Relaxed structures: R-3m CaCN2(01-12) on Fd-3m Ca2Ta2O7(110)

4 cells of CaCN2(01-12) on 1 of Ca2Ta2O7(110), with [2-1-10] along [1-10]; the film is strained by +0.4% and −3.2% in the plane and +3.3% along its normal. The learned potential PET-MAD placed the film on the substrate, for up to three pairs of terminations. DFT then relaxed up to 6 Å on each side of the interface, with the rest of the substrate held and the rest of the film rigid, and the same atoms of each slab alone.

The interface (28 C, 48 Ca, 56 N, 70 O and 20 Ta atoms), relaxed in r2SCAN+rVV10:
222
Lattice="7.3624 0 0 0 10.412 0 0 0 53.76" pbc="T T F"
O 1.496 2.85 7.063
O 5.858 2.854 7.065
Ta 7.36 3.796 7.561
Ca 3.674 3.957 7.571
O 1.374 5.404 7.82
O 5.997 5.409 7.819
O 3.683 6.171 8.979
Ca 1.878 1.303 9.184
Ca 5.479 1.301 9.186
O 3.678 2.781 9.329
O 0.001 7.269 9.288
O 3.68 10.106 9.319
O 7.361 3.283 9.362
Ta 1.757 6.418 9.374
Ta 5.605 6.418 9.375
O 7.361 0.306 9.514
O 2.258 7.916 10.53
O 5.108 7.92 10.531
O 1.47 5.216 10.758
O 5.891 5.217 10.759
Ta 3.681 9.238 10.937
Ca 0 9.182 11.069
Ta 0 3.818 11.235
Ca 3.681 3.782 11.292
O 2.255 0.044 11.597
O 5.104 0.046 11.598
O 1.455 2.666 11.581
O 5.905 2.667 11.58
O 0 0.595 12.993
Ta 1.841 1.302 12.993
Ta 5.522 1.302 12.993
O 3.681 2.008 12.993
O 0 4.611 12.993
O 3.681 5.206 12.993
Ca 1.841 6.508 12.993
Ca 5.522 6.508 12.993
O 0 7.809 12.993
O 3.681 8.404 12.993
O 2.261 0 14.413
O 5.101 0 14.413
O 1.42 2.603 14.413
O 5.943 2.603 14.413
Ta 0 3.905 14.833
Ca 3.681 3.905 14.833
Ca 0 9.111 14.833
Ta 3.681 9.111 14.833
O 1.42 5.206 15.254
O 5.943 5.206 15.254
O 2.261 7.809 15.254
O 5.101 7.809 15.254
O 0 0 16.674
Ca 1.841 1.302 16.674
Ca 5.522 1.302 16.674
O 3.681 2.603 16.674
O 0 3.198 16.674
O 3.681 5.801 16.674
Ta 1.841 6.508 16.674
Ta 5.522 6.508 16.674
O 0 7.214 16.674
O 3.681 9.817 16.674
O 1.42 5.206 18.094
O 5.943 5.206 18.094
O 2.261 7.809 18.094
O 5.101 7.809 18.094
Ta 0 3.905 18.515
Ca 3.681 3.905 18.515
Ca 0 9.111 18.515
Ta 3.681 9.111 18.515
O 2.261 0 18.935
O 5.101 0 18.935
O 1.42 2.603 18.935
O 5.943 2.603 18.935
O 0 0.631 20.325
Ta 1.852 1.254 20.329
Ta 5.512 1.254 20.329
O 3.682 2.035 20.333
O 3.681 5.27 20.297
Ca 1.886 6.636 20.294
Ca 5.477 6.636 20.294
O 0 4.662 20.356
O 0 7.863 20.393
O 3.681 8.463 20.367
O 5.112 0.031 21.75
O 2.252 0.032 21.75
O 1.434 2.639 21.758
O 5.929 2.639 21.758
Ca 3.682 3.826 21.98
Ta 0 3.815 22.103
Ca 0 9.191 22.316
O 1.51 5.237 22.532
O 5.853 5.237 22.532
Ta 3.682 9.266 22.458
O 2.257 7.943 22.84
O 5.107 7.943 22.84
O 0.001 0.369 23.779
O 3.682 2.806 23.922
Ta 1.76 6.408 23.926
Ta 5.604 6.408 23.926
O 0.001 3.516 24.005
O 0.001 7.236 24.047
O 3.682 10.154 24.043
Ca 1.876 1.368 24.066
Ca 5.487 1.368 24.067
O 3.682 6.151 24.29
Ca 3.68 4.072 25.646
O 1.457 5.437 25.553
O 5.909 5.437 25.553
Ta 0.002 3.809 25.923
O 1.464 2.692 26.23
O 5.903 2.691 26.231
N 3.686 10.134 27.695
N 0.005 10.11 27.794
N 0.003 4.752 27.869
N 3.684 4.875 27.907
Ca 1.836 1.153 28.148
Ca 5.536 1.153 28.148
Ca 1.834 6.345 28.148
Ca 5.534 6.345 28.148
C 0.004 8.976 28.225
C 3.685 9.006 28.151
C 3.685 3.757 28.409
C 0.004 3.701 28.533
N 3.684 7.851 28.61
N 0.003 7.811 28.66
N 3.686 2.615 28.843
N 0.005 2.615 29.042
N 1.832 5.86 30.546
N 5.537 5.86 30.546
N 1.863 0.661 30.603
N 5.509 0.661 30.603
Ca 0.004 7.395 31.133
Ca 3.685 7.389 31.116
Ca 3.686 2.172 31.197
C 1.836 4.795 31.162
C 5.535 4.795 31.162
C 1.858 9.989 31.173
C 5.513 9.989 31.173
Ca 0.005 2.109 31.281
N 1.85 8.9 31.75
N 1.841 3.731 31.776
N 5.532 3.731 31.776
N 5.521 8.9 31.75
N 0.004 1.697 33.548
N 3.685 1.697 33.548
N 0.004 6.903 33.548
N 3.685 6.903 33.548
C 0.005 0.646 34.172
C 3.687 0.646 34.172
Ca 1.845 3.248 34.169
Ca 5.526 3.248 34.169
C 0.005 5.852 34.172
C 3.687 5.852 34.172
Ca 1.845 8.454 34.169
Ca 5.526 8.454 34.169
N 0.008 4.801 34.796
N 3.689 4.801 34.796
N 0.008 10.007 34.796
N 3.689 10.007 34.796
N 1.845 2.907 36.564
N 5.526 2.907 36.564
N 1.845 8.113 36.564
N 5.526 8.113 36.564
C 1.846 1.855 37.188
C 5.527 1.855 37.188
Ca 0.004 4.457 37.186
Ca 3.686 4.457 37.186
C 1.846 7.061 37.188
C 5.527 7.061 37.188
Ca 0.004 9.663 37.186
Ca 3.686 9.663 37.186
N 1.849 0.804 37.812
N 5.53 0.804 37.812
N 1.849 6.01 37.812
N 5.53 6.01 37.812
N 0.004 4.116 39.581
N 3.685 4.116 39.581
N 0.004 9.322 39.581
N 3.685 9.322 39.581
Ca 1.845 0.461 40.202
Ca 5.526 0.461 40.202
C 0.005 3.065 40.205
C 3.687 3.065 40.205
Ca 1.845 5.667 40.202
Ca 5.526 5.667 40.202
C 0.005 8.271 40.205
C 3.687 8.271 40.205
N 0.008 2.014 40.829
N 3.689 2.014 40.829
N 0.008 7.22 40.829
N 3.689 7.22 40.829
N 1.843 5.199 42.606
N 5.524 5.199 42.606
N 1.843 10.405 42.606
N 5.524 10.405 42.606
Ca 0.003 1.508 43.222
Ca 3.685 1.508 43.222
C 1.844 4.113 43.172
C 5.525 4.113 43.172
Ca 0.003 6.714 43.222
Ca 3.685 6.714 43.222
C 1.844 9.319 43.172
C 5.525 9.319 43.172
N 1.845 3.03 43.744
N 5.526 3.03 43.744
N 1.845 8.236 43.744
N 5.526 8.236 43.744
N 0.004 1.156 45.688
N 3.685 1.156 45.688
N 0.004 6.362 45.688
N 3.685 6.362 45.688
Ca 1.845 2.697 46.114
Ca 5.526 2.697 46.114
Ca 1.845 7.904 46.114
Ca 5.526 7.904 46.114
C 0.004 0.019 46.182
C 3.685 0.019 46.182
C 0.004 5.225 46.182
C 3.685 5.225 46.182
N 0.003 4.108 46.66
N 3.685 4.108 46.66
N 0.003 9.314 46.66
N 3.685 9.314 46.66

The strained slab of R-3m CaCN2(01-12) alone (28 C, 28 Ca and 56 N atoms), relaxed in r2SCAN+rVV10:
112
Lattice="7.3624 0 0 0 10.412 0 0 0 32" pbc="T T F"
N 0.007 4.802 6.567
N 3.689 4.802 6.567
N 0.007 10.008 6.567
N 3.688 10.008 6.567
C 0.007 3.682 7.045
C 3.688 3.682 7.045
C 0.007 8.888 7.045
C 3.688 8.888 7.045
Ca 1.847 1.004 7.088
Ca 5.529 1.004 7.088
Ca 1.848 6.21 7.088
Ca 5.529 6.21 7.088
N 0.007 2.541 7.528
N 3.688 2.541 7.528
N 0.007 7.747 7.528
N 3.689 7.747 7.528
N 1.846 0.684 9.454
N 5.528 0.684 9.454
N 1.847 5.889 9.454
N 5.528 5.889 9.454
Ca 0.006 2.206 9.975
Ca 3.687 2.206 9.975
C 1.846 4.803 10.023
C 5.528 4.803 10.023
Ca 0.006 7.412 9.975
Ca 3.687 7.412 9.975
C 1.846 10.009 10.023
C 5.528 10.009 10.023
N 1.846 3.714 10.589
N 5.527 3.714 10.589
N 1.847 8.92 10.589
N 5.528 8.92 10.589
N 0.005 1.706 12.36
N 3.686 1.706 12.36
N 0.005 6.912 12.36
N 3.686 6.912 12.36
C 0.006 0.655 12.984
C 3.687 0.655 12.984
Ca 1.846 3.257 12.981
Ca 5.527 3.257 12.981
C 0.006 5.861 12.984
C 3.687 5.861 12.984
Ca 1.846 8.463 12.981
Ca 5.527 8.463 12.981
N 0.009 4.81 13.608
N 3.69 4.81 13.608
N 0.009 10.016 13.608
N 3.69 10.016 13.608
N 1.845 2.916 15.376
N 5.527 2.916 15.376
N 1.845 8.122 15.376
N 5.527 8.122 15.376
C 1.847 1.865 16
C 5.528 1.865 16
Ca 0.005 4.466 15.998
Ca 3.686 4.466 15.998
C 1.847 7.071 16
C 5.528 7.071 16
Ca 0.005 9.672 15.998
Ca 3.686 9.672 15.998
N 1.849 0.814 16.624
N 5.531 0.814 16.624
N 1.849 6.02 16.624
N 5.531 6.02 16.624
N 0.005 4.126 18.392
N 3.686 4.126 18.392
N 0.005 9.332 18.392
N 3.686 9.332 18.392
Ca 1.846 0.47 19.014
Ca 5.527 0.47 19.014
C 0.006 3.074 19.016
C 3.687 3.074 19.016
Ca 1.846 5.676 19.014
Ca 5.527 5.676 19.014
C 0.006 8.28 19.016
C 3.687 8.28 19.016
N 0.009 2.023 19.64
N 3.69 2.023 19.64
N 0.009 7.229 19.64
N 3.69 7.229 19.64
N 1.844 0.002 21.418
N 5.525 0.002 21.418
N 1.844 5.208 21.418
N 5.525 5.208 21.418
Ca 0.004 1.517 22.034
Ca 3.685 1.517 22.034
C 1.845 4.122 21.984
C 5.526 4.122 21.984
Ca 0.004 6.723 22.034
Ca 3.685 6.723 22.034
C 1.845 9.328 21.984
C 5.526 9.328 21.984
N 1.845 3.04 22.556
N 5.526 3.04 22.556
N 1.845 8.246 22.556
N 5.526 8.246 22.556
N 0.005 1.165 24.5
N 3.686 1.165 24.5
N 0.005 6.371 24.5
N 3.686 6.371 24.5
Ca 1.845 2.707 24.926
Ca 5.527 2.707 24.926
Ca 1.845 7.913 24.926
Ca 5.527 7.913 24.926
C 0.005 0.029 24.994
C 3.686 0.029 24.994
C 0.005 5.235 24.994
C 3.686 5.235 24.994
N 0.004 4.117 25.472
N 3.685 4.117 25.472
N 0.004 9.323 25.472
N 3.685 9.323 25.472
